Relaxed crystal structures

B4O3N2 (Cmcm), relaxed in r2SCAN:
{"group": "Cmcm", "cell": {"a": 12.468, "b": 4.32, "c": 6.534}, "sites": [["B", "8g", 0.0991, 0.3268, 0.25], ["B", "8g", 0.2015, 0.8088, 0.25], ["N", "8g", 0.197, 0.1445, 0.25], ["O", "4c", 0, 0.1947, 0.25], ["O", "8g", 0.1084, 0.6429, 0.25]]}

B4O3N2 (P31m), relaxed in r2SCAN:
{"group": "P31m", "cell": {"a": 4.341, "c": 16.523}, "sites": [["B", "2b", "1/3", "2/3", 0], ["O", "3c", 0.3764, 0, -0.0003], ["B", "3c", 0.3324, 0, 0.1956], ["N", "1a", 0, 0, 0.1956], ["N", "2b", "1/3", "2/3", 0.1955], ["B", "2b", "1/3", "2/3", 0.3919], ["O", "3c", 0.3763, 0, 0.3919], ["B", "3c", 0.6676, 0, 0.5876], ["N", "1a", 0, 0, 0.5875], ["N", "2b", "1/3", "2/3", 0.5875], ["B", "2b", "1/3", "2/3", 0.7836], ["O", "3c", 0.6236, 0, 0.7839]]}

B4O3N2 (Cm), relaxed in r2SCAN:
{"group": "Cm", "cell": {"a": 4.34, "b": 7.517, "c": 16.043, "beta": 89.8}, "sites": [["B", "4b", 0, 0.3338, 0], ["O", "2a", 0.3771, 0, -0.0047], ["O", "4b", 0.8122, 0.1883, 0.0024], ["B", "4b", 0.3691, 0.3341, 0.1881], ["O", "2a", 0.9928, 0, 0.188], ["O", "4b", 0.5563, 0.188, 0.1882], ["B", "4b", -0.0046, 0.3338, 0.3759], ["O", "2a", 0.3725, 0, 0.3812], ["O", "4b", 0.8077, 0.1883, 0.3736], ["B", "2a", 0.3415, 0, 0.5837], ["B", "4b", 0.3417, 0.3334, 0.5838], ["N", "2a", 0.6749, 0, 0.5839], ["N", "4b", 0.6751, 0.3332, 0.5837], ["B", "2a", 0.6728, 0, 0.7981], ["B", "4b", 0.6722, 0.3336, 0.7981], ["N", "2a", 0.0057, 0, 0.7972], ["N", "4b", 0.0058, 0.3333, 0.7987]]}
